Relaxed structures: amorphous Si18Ge5Se50Te26.9

A learned potential made each cell by melting and quenching, and set its density. DFT then relaxed only the atoms.

A cell of the glass (Ge4Se39Si14Te21), relaxed in r2SCAN-D3:
78
Lattice="13.8646 0 0 0 13.8646 0 0 0 13.8646" pbc="T T T"
Te 2.685 3.694 0.046
Se 11.224 6.793 0.232
Se 8.259 4.083 0.26
Se 11.932 3.38 0.382
Te 0.84 5.768 0.444
Se 2.923 12.439 0.939
Te 6.199 1.281 1.19
Te 10.548 1.35 1.387
Te 13.746 9.633 1.76
Te 7.278 8.185 1.872
Se 3.608 8.666 2.096
Te 1.29 0.124 2.533
Se 5.829 13.025 2.618
Se 0.859 5.78 2.962
Se 9.969 10.572 2.987
Ge 1.479 8.087 3.091
Se 5.111 5.161 3.162
Si 5.2 7.475 3.162
Ge 11.742 1.97 3.608
Te 9.302 13.099 3.599
Se 0.126 2.433 3.706
Te 9.099 7.531 3.757
Te 8.706 4.654 3.852
Te 12.207 9.925 4.118
Se 4.078 2.072 4.473
Se 11.093 4.153 4.558
Ge 5.17 13.823 4.738
Te 1.174 12.467 4.82
Se 11.166 0.111 5.064
Si 5.498 5.526 5.39
Se 5.368 7.813 5.409
Te 1.144 8.927 5.595
Te 3.751 11.875 5.646
Se 7.442 4.55 6.108
Te 7.251 0.393 6.186
Si 3.89 2.572 6.685
Se 3.929 4.869 6.884
Se 8.346 10.464 6.877
Se 1.673 2.14 7.131
Se 0.832 6.753 7.055
Te 10.849 10.32 7.121
Te 10.817 7.7 7.988
Te 5.473 1.233 8.134
Ge 13.303 7.845 8.678
Se 0.133 10.155 8.687
Se 5.527 11.075 8.78
Se 5.727 7.347 8.908
Se 2.416 9.574 8.922
Si 7.807 11.166 8.986
Se 0.141 13.852 9.178
Si 1.386 1.894 9.38
Se 8.664 13.251 9.35
Si 5.943 9.272 10.138
Se 0.278 3.559 10.499
Se 6.365 3.908 10.545
Se 3.36 1.981 10.564
Se 3.027 5.854 10.55
Se 8.155 9.638 10.636
Si 5.302 5.935 10.668
Se 13.632 7.103 10.939
Si 2.776 10.418 11.023
Se 11.744 11.694 11.05
Se 3.203 12.635 11.109
Si 12.832 13.714 11.133
Se 11.037 1.266 11.241
Se 9.808 4.986 11.165
Si 9.966 13.108 11.234
Si 2.367 3.851 11.439
Se 4.56 9.294 11.953
Si 7.725 4.928 12.074
Te 11.56 8.213 12.053
Se 0.998 10.264 12.398
Se 6.387 6.731 12.52
Si 1.781 12.399 12.912
Te 6.355 13.572 12.878
Se 0.18 0.183 13.013
Te 8.82 12.417 13.343
Si 10.353 4.745 13.394

A cell of the glass (Ge4Se39Si14Te21), relaxed in r2SCAN-D3:
78
Lattice="13.8646 0 0 0 13.8646 0 0 0 13.8646" pbc="T T T"
Se 12.29 8.785 0.021
Se 10.811 12.266 0.097
Te 1.362 5.637 0.285
Si 3.426 10.987 0.517
Te 13.263 12.77 0.487
Se 10.492 5.656 0.58
Te 6.098 5.467 0.743
Se 5.376 9.821 0.845
Si 11.043 10.286 1.239
Ge 2.217 7.898 1.266
Te 0.777 2.443 1.644
Se 9.055 9.291 1.767
Se 4.349 8.263 2.315
Se 2.604 11.841 2.453
Te 13.145 0.409 2.815
Te 9.289 5.275 2.809
Se 13.277 6.461 2.903
Se 0.623 8.443 2.962
Te 4.754 13.234 2.998
Te 9.628 1.061 3.154
Te 2.993 2.522 3.252
Se 11.829 10.801 3.337
Te 6.954 1.855 3.49
Si 9.733 10.046 3.808
Te 10.832 3.403 3.996
Te 2.74 5.168 4.23
Se 8.162 11.534 4.529
Se 0.316 5.271 4.773
Se 9.854 8.599 5.568
Se 0.998 11.835 5.57
Te 4.893 12.773 5.819
Ge 6.208 1.127 5.908
Te 7.785 4.983 6.182
Si 8.228 10.059 6.25
Se 6.213 8.977 6.415
Se 11.779 0.153 6.468
Se 4.51 2.654 6.64
Se 0.639 8.282 6.607
Si 13.713 12.979 7.154
Se 8.112 1.128 7.357
Si 6.889 7.033 7.369
Si 1.09 10.396 7.364
Si 5.875 4.18 7.633
Se 12.046 3.711 7.797
Se 0.928 0.947 8.029
Se 8.74 11.376 8.008
Si 12.584 1.51 8.131
Se 4.897 6.193 8.131
Se 1.702 5.005 8.176
Se 3.156 10.446 8.245
Si 1.065 7.199 8.566
Se 13.322 11.321 8.674
Te 8.82 7.248 8.95
Si 13.587 4.634 9.241
Si 6.989 1.31 9.34
Se 5.304 13.594 9.6
Se 6.395 3.468 9.74
Se 12.989 6.767 9.742
Ge 8.649 9.714 9.673
Se 11.539 0.711 10.005
Te 2.631 8.58 9.999
Se 10.255 4.221 10.861
Se 6.585 9.802 10.887
Se 10.567 10.201 10.883
Se 8.302 0.713 11.123
Se 0.093 3.3 11.059
Si 11.781 2.576 11.29
Si 6.396 13.423 11.608
Te 2.799 5.644 11.786
Te 5.234 6.78 12.397
Te 10.277 8.174 12.48
Se 7.04 11.407 12.513
Se 3.345 12.517 12.681
Ge 9.727 3.815 13.156
Se 11.292 2.018 13.44
Te 4.943 0.496 13.486
Te 7.22 3.19 13.53
Se 1.922 9.564 13.467

A cell of the glass (Ge4Se39Si14Te21), relaxed in r2SCAN-D3:
78
Lattice="13.8646 0 0 0 13.8646 0 0 0 13.8646" pbc="T T T"
Se 8.689 6.197 0.339
Se 6.551 11.869 0.355
Si 7.665 8.21 0.667
Ge 8.909 11.467 0.812
Te 1.516 5.633 1.161
Te 1.095 8.292 1.309
Se 12.989 11.746 1.34
Se 4.875 3.222 1.406
Se 5.474 8.162 1.384
Te 7.425 2.841 1.57
Te 2.637 13.465 1.643
Se 9.072 9.448 1.998
Te 11.024 2.881 2.143
Te 5.457 10.582 2.242
Se 9.468 13.262 2.274
Si 11.649 12.914 2.773
Se 12.636 1.147 3.065
Se 13.068 8.407 3.085
Se 4.611 0.101 3.221
Si 13.44 10.639 3.301
Se 4.01 5.709 3.718
Te 7.941 4.006 4.039
Te 7.697 7.039 4.061
Te 1.933 10.949 4.162
Te 2.176 4.179 4.484
Se 11.902 11.612 4.656
Se 10.067 7.624 4.869
Si 3.545 0.501 5.217
Te 8.578 1.31 5.208
Te 4.209 7.701 5.425
Te 7.197 11.027 5.364
Te 1.279 13.317 5.412
Te 12.195 4.083 5.481
Se 3.203 2.566 6.178
Ge 10.609 5.936 6.405
Se 1.859 7.904 6.414
Se 9.15 11.981 6.717
Se 5.191 11.494 6.832
Se 5.032 13.851 6.88
Se 8.605 4.813 7.016
Ge 9.394 2.532 7.276
Te 11.965 2.535 7.711
Se 11.961 6.733 8.2
Te 5.29 4.931 8.422
Si 2.428 7.317 8.558
Se 8.604 8.602 8.607
Si 9.248 10.807 8.647
Te 2.626 4.855 8.995
Se 8.124 1.958 9.237
Te 11.696 10.598 9.219
Se 4.282 8.468 9.278
Se 2.256 11.732 9.319
Si 10.736 8.265 9.367
Se 0.848 8.248 9.967
Se 7.905 11.955 10.115
Si 2.607 9.676 10.262
Se 11.202 0.135 10.439
Se 8.241 5.644 10.437
Si 6.07 4.957 10.814
Si 9.609 1.698 10.931
Si 2.664 12.342 11.472
Si 9.529 12.764 11.48
Se 10.946 7.607 11.574
Se 10.428 3.702 11.726
Se 4.431 13.755 11.695
Se 6.1 2.883 11.76
Si 8.786 7.091 12.111
Se 7.456 8.899 12.341
Se 4.78 6.044 12.362
Se 3.029 10.27 12.416
Se 0.966 13.535 12.419
Se 8.51 0.604 12.611
Se 2.449 3.147 12.759
Se 10.443 11.24 12.849
Si 4.6 3.883 13.125
Te 13.276 5.447 13.163
Ge 2.893 0.859 13.262
Te 12.243 2.864 13.42

A cell of the glass (Ge4Se41Si15Te22), relaxed in r2SCAN-D3:
82
Lattice="14.0957 0 0 0 14.0957 0 0 0 14.0957" pbc="T T T"
Te 3.403 2.03 0.05
Te 2.667 5.519 0.046
Ge 12.652 12.257 0.034
Se 14.041 0.24 0.255
Si 10.061 5.491 0.457
Se 5.224 8.199 0.501
Te 13.819 10.075 0.466
Te 7.018 1.235 0.664
Ge 2.319 13.868 0.931
Si 4.571 6.273 1.531
Se 11.054 12.849 1.719
Se 6.231 4.747 1.794
Si 10.185 2.962 1.884
Se 7.819 11.706 1.959
Ge 12.751 0.246 2.373
Se 8.649 1.422 2.588
Se 9.96 5.094 2.698
Se 12.172 2.457 2.888
Se 1.861 2.758 2.881
Te 5.724 13.126 3.121
Te 0.472 7.508 3.18
Te 12.587 9.426 3.323
Ge 2.066 0.407 3.375
Se 3.954 6.592 3.722
Se 8.387 8.496 3.876
Si 7.938 10.737 3.938
Si 5.575 5.016 3.974
Se 0.015 13.525 4.097
Te 13.336 5.356 4.549
Se 5.002 2.963 4.792
Se 5.876 11.167 4.886
Se 3.648 13.878 4.882
Te 1.395 3.881 5.187
Se 9.721 11.386 5.288
Se 7.142 5.659 5.492
Si 9.745 9.121 5.604
Se 11.816 8.283 5.66
Se 8.643 2.249 5.856
Si 6.76 3.499 6.123
Se 1.69 11.1 6.231
Se 12.102 1.841 6.602
Te 1.922 7.641 7.198
Te 7.15 12.846 7.281
Se 8.708 8.261 7.46
Se 1.395 0.385 7.934
Te 4.186 6.416 8.006
Si 2.595 9.934 7.978
Si 0.787 12.268 7.962
Se 12.607 12.491 7.995
Si 13.224 0.575 8.145
Si 8.508 2.363 8.132
Te 13.432 5.158 8.099
Se 6.384 3.22 8.364
Si 11.926 3.152 8.459
Te 5.042 9.816 8.557
Se 5.04 12.437 8.685
Se 12.36 8.89 8.822
Se 9.879 3.999 8.973
Te 8.869 0.106 9.106
Si 10.106 8.797 9.164
Se 1.578 11.038 9.713
Se 9.529 10.906 9.818
Se 12.67 1.704 10.067
Te 2.303 3.235 10.173
Se 13.619 5.437 10.732
Te 3.506 5.644 10.707
Se 9.414 7.209 10.651
Se 1.127 7.006 10.964
Se 12.592 9.208 11.213
Te 4.126 1.619 11.501
Te 6.657 13.233 11.511
Si 10.934 10.76 11.589
Se 11.762 12.836 11.992
Si 9.925 7.825 12.79
Se 8.491 13.946 13.177
Se 9.72 10.02 13.386
Te 5.494 11.522 13.372
Te 2.783 11.729 13.508
Se 10.186 3.344 13.744
Se 11.742 6.801 13.755
Se 8.254 6.677 13.856
Te 2.717 8.413 13.959

A cell of the glass (Ge4Se39Si14Te21), relaxed in r2SCAN-D3:
78
Lattice="13.8646 0 0 0 13.8646 0 0 0 13.8646" pbc="T T T"
Se 7.129 4.295 0.033
Se 0.4 1.673 0.106
Te 3.156 5.04 0.391
Te 5.824 8.26 0.709
Se 4.229 1.987 0.778
Se 10.214 10.464 1.387
Se 13.651 12.215 1.439
Si 6.314 2.747 1.524
Si 11.357 12.433 1.622
Se 7.822 1.121 1.734
Te 5.122 12.144 1.739
Se 11.894 4.266 2.224
Se 12.451 6.549 2.434
Se 8.783 6.677 2.88
Te 3.063 1.305 2.993
Te 4.377 8.054 2.997
Te 1.507 3.442 3.526
Si 4.453 10.594 3.508
Ge 6.525 0.007 3.579
Te 5.656 4.022 3.603
Se 10.924 13.42 3.595
Si 10.782 7.146 3.918
Se 2.415 11.405 4.215
Ge 7.941 4.957 4.291
Se 0.822 8.126 4.341
Te 8.671 12.339 4.381
Se 11.083 9.346 4.537
Se 9.539 3.197 4.566
Se 2.756 5.037 5.21
Te 6.174 10.569 5.4
Si 1.594 9.825 5.65
Se 0.915 6.277 5.839
Se 11.003 6.171 5.963
Te 8.107 1.751 6.115
Te 12.46 2.275 6.105
Se 1.009 1.618 6.448
Se 7.428 5.92 6.393
Si 11.078 8.373 6.602
Se 3.131 8.891 7.047
Te 13.709 11.087 6.957
Si 4.44 10.758 7.218
Ge 7.174 3.812 7.429
Se 3.453 12.804 7.44
Te 9.005 9.206 7.791
Se 12.628 4.092 7.885
Se 4.858 3.714 8.035
Te 13.045 8.739 8.164
Se 0.811 0.826 8.688
Se 6.411 0.407 9.181
Se 5.498 10.56 9.212
Si 4.745 12.717 9.338
Ge 13.434 2.659 9.57
Se 9.329 7.406 9.583
Se 8.049 3.774 9.654
Si 5.828 4.058 10.051
Te 8.396 13.088 10.364
Se 11.705 1.779 10.969
Te 2.063 7.724 11.006
Se 5.57 6.103 11.12
Se 0.549 4.079 11.243
Se 10.892 10.497 11.339
Se 3.807 13.274 11.334
Si 9.399 8.791 11.395
Se 13.735 12.776 11.413
Se 4.768 2.723 11.544
Te 2.026 11.481 11.672
Se 7.242 9.491 11.769
Te 13.644 7.124 12.341
Si 12.94 2.886 12.552
Te 7.442 11.93 12.585
Si 5.158 4.597 12.781
Se 10.16 7.598 13.207
Si 11.277 9.591 13.42
Si 13.207 13.564 13.516
Se 10.937 13.698 13.624
Te 11.004 3.95 13.74
Te 3.152 7.799 13.654
Se 13.502 9.302 13.78
